Relaxed structures from a DFT study of these cases:
- P in place of one Al atom in the top plane of the Al-terminated RuAl(100) surface
- P in place of one Al atom 2.8 Å below the Al-terminated RuAl(100) surface
- P in place of one Al atom 5.8 Å below the Al-terminated RuAl(100) surface

They can include metastable forms, forms that only their symmetry keeps from distorting, and reference structures, such as a clean host or a free molecule. Many lattices were held, and may come from another functional. Learned potentials proposed many of the starting structures, and made any amorphous part.

A slab (39 Al, 1 P and 32 Ru atoms), relaxed in rev-vdW-DF2 with the first 24 atoms held:
72
Lattice="8.4615 0 0 0 8.4615 0 0 0 25.5" pbc="T T F"
Al 0 0 5.5
Al 4.231 0 5.5
Al 2.115 2.115 5.5
Al 6.346 2.115 5.5
Al 0 4.231 5.5
Al 4.231 4.231 5.5
Al 2.115 6.346 5.5
Al 6.346 6.346 5.5
Ru 2.115 0 6.996
Ru 6.346 0 6.996
Ru 0 2.115 6.996
Ru 4.231 2.115 6.996
Ru 2.115 4.231 6.996
Ru 6.346 4.231 6.996
Ru 0 6.346 6.996
Ru 4.231 6.346 6.996
Al 0 0 8.492
Al 4.231 0 8.492
Al 2.115 2.115 8.492
Al 6.346 2.115 8.492
Al 0 4.231 8.492
Al 4.231 4.231 8.492
Al 2.115 6.346 8.492
Al 6.346 6.346 8.492
Ru 2.115 0 9.987
Ru 6.346 0 9.987
Ru 0 2.116 9.986
Ru 4.231 2.116 9.987
Ru 2.115 4.231 9.986
Ru 6.347 4.231 9.986
Ru 0 6.345 9.986
Ru 4.231 6.346 9.987
Al 0 0 11.472
Al 4.231 0 11.472
Al 2.114 2.116 11.475
Al 6.347 2.116 11.475
Al 0 4.231 11.473
Al 4.231 4.231 11.472
Al 2.114 6.345 11.475
Al 6.347 6.345 11.475
Ru 2.113 0 12.972
Ru 6.348 0 12.972
Ru 0 2.114 12.968
Ru 4.23 2.118 12.972
Ru 2.116 4.231 12.968
Ru 6.345 4.231 12.968
Ru 0 6.347 12.968
Ru 4.23 6.344 12.972
Al 0 0 14.441
Al 4.23 0 14.41
Al 2.121 2.109 14.449
Al 6.34 2.109 14.449
Al -0.001 4.23 14.438
Al 4.23 4.23 14.441
Al 2.121 6.352 14.449
Al 6.34 6.352 14.449
Ru 8.461 2.098 15.998
Ru 2.132 4.23 15.998
Ru 6.328 4.23 15.999
Ru -0.001 6.363 15.998
Ru 2.157 0 16.064
Ru 6.304 0 16.064
Ru 4.23 2.073 16.064
Ru 4.23 6.387 16.064
P 4.231 0 17.161
Al 8.46 4.23 17.222
Al -0.001 0 17.291
Al 2.079 2.151 17.288
Al 6.381 2.15 17.288
Al 4.23 4.23 17.291
Al 2.079 6.31 17.288
Al 6.381 6.31 17.288

A slab (39 Al, 1 P and 32 Ru atoms), relaxed in rev-vdW-DF2 with the first 24 atoms held:
72
Lattice="8.4615 0 0 0 8.4615 0 0 0 25.5" pbc="T T F"
Al 0 0 5.5
Al 4.231 0 5.5
Al 2.115 2.115 5.5
Al 6.346 2.115 5.5
Al 0 4.231 5.5
Al 4.231 4.231 5.5
Al 2.115 6.346 5.5
Al 6.346 6.346 5.5
Ru 2.115 0 6.996
Ru 6.346 0 6.996
Ru 0 2.115 6.996
Ru 4.231 2.115 6.996
Ru 2.115 4.231 6.996
Ru 6.346 4.231 6.996
Ru 0 6.346 6.996
Ru 4.231 6.346 6.996
Al 0 0 8.492
Al 4.231 0 8.492
Al 2.115 2.115 8.492
Al 6.346 2.115 8.492
Al 0 4.231 8.492
Al 4.231 4.231 8.492
Al 2.115 6.346 8.492
Al 6.346 6.346 8.492
Ru 2.107 0 9.987
Ru 6.354 0 9.987
Ru 0 2.114 9.991
Ru 4.231 2.124 9.987
Ru 2.117 4.231 9.991
Ru 6.345 4.231 9.991
Ru 0 6.348 9.991
Ru 4.231 6.338 9.987
Al 4.23 0 11.405
Al 0 0 11.489
Al 2.126 2.105 11.481
Al 6.335 2.105 11.481
Al 0 4.231 11.473
Al 4.23 4.231 11.489
Al 2.126 6.357 11.481
Al 6.335 6.357 11.481
Ru 2.186 0.001 13.019
Ru 6.275 0.001 13.018
Ru 4.23 2.046 13.018
Ru -0.001 2.106 12.958
Ru 2.125 4.231 12.958
Ru 6.336 4.231 12.958
Ru -0.001 6.357 12.959
Ru 4.23 6.418 13.018
Al -0.001 0.001 14.429
P 4.23 0.001 14.419
Al 2.06 2.171 14.438
Al 6.4 2.171 14.438
Al 4.23 4.232 14.429
Al 8.461 4.232 14.439
Al 2.06 6.293 14.438
Al 6.4 6.293 14.438
Ru 2.176 0.001 15.931
Ru 6.284 0.001 15.93
Ru 4.23 2.055 15.93
Ru 4.23 6.408 15.93
Ru -0.001 2.108 16.037
Ru 2.123 4.232 16.037
Ru 6.336 4.232 16.037
Ru 8.46 6.356 16.037
Al 8.461 0.001 17.231
Al 4.23 4.232 17.231
Al 4.229 0.001 17.33
Al 2.14 2.091 17.25
Al 6.32 2.091 17.25
Al 8.461 4.232 17.275
Al 2.14 6.373 17.25
Al 6.32 6.373 17.25

A slab (39 Al, 1 P and 32 Ru atoms), relaxed in rev-vdW-DF2 with the first 24 atoms held:
72
Lattice="8.4615 0 0 0 8.4615 0 0 0 25.5" pbc="T T F"
Al 0 0 5.5
Al 4.231 0 5.5
Al 2.115 2.115 5.5
Al 6.346 2.115 5.5
Al 0 4.231 5.5
Al 4.231 4.231 5.5
Al 2.115 6.346 5.5
Al 6.346 6.346 5.5
Ru 2.115 0 6.996
Ru 6.346 0 6.996
Ru 0 2.115 6.996
Ru 4.231 2.115 6.996
Ru 2.115 4.231 6.996
Ru 6.346 4.231 6.996
Ru 0 6.346 6.996
Ru 4.231 6.346 6.996
Al 0 0 8.492
Al 4.231 0 8.492
Al 2.115 2.115 8.492
Al 6.346 2.115 8.492
Al 0 4.231 8.492
Al 4.231 4.231 8.492
Al 2.115 6.346 8.492
Al 6.346 6.346 8.492
Ru 2.047 0 10.041
Ru 6.414 0 10.041
Ru 0 2.047 10.041
Ru 4.231 2.099 9.967
Ru 2.099 4.231 9.967
Ru 6.362 4.231 9.967
Ru 0 6.415 10.041
Ru 4.231 6.363 9.967
P -0.001 0.001 11.468
Al 4.23 0.001 11.471
Al 2.172 2.172 11.469
Al 6.289 2.173 11.469
Al -0.001 4.232 11.471
Al 4.23 4.232 11.468
Al 2.171 6.29 11.469
Al 6.289 6.29 11.469
Ru 2.039 0.001 12.901
Ru 6.42 0.001 12.901
Ru -0.001 2.041 12.901
Ru 8.461 6.422 12.901
Ru 4.23 2.102 12.975
Ru 2.1 4.232 12.975
Ru 6.359 4.232 12.975
Ru 4.23 6.362 12.975
Al 4.229 0.002 14.426
Al 2.105 2.107 14.432
Al 6.355 2.107 14.432
Al 4.229 4.233 14.439
Al 8.46 4.232 14.426
Al 2.105 6.357 14.433
Al 6.354 6.357 14.432
Al 8.46 0.002 14.498
Ru 2.115 0.002 15.99
Ru 6.343 0.002 15.99
Ru 4.229 2.114 15.995
Ru 8.46 2.119 15.99
Ru 2.11 4.233 15.996
Ru 6.347 4.233 15.995
Ru 8.46 6.347 15.99
Ru 4.229 6.352 15.996
Al 2.114 2.118 17.25
Al 6.344 2.118 17.249
Al 4.229 4.233 17.248
Al 6.344 6.348 17.25
Al 4.229 0.003 17.253
Al 8.46 0.002 17.258
Al 8.459 4.233 17.253
Al 2.114 6.348 17.25
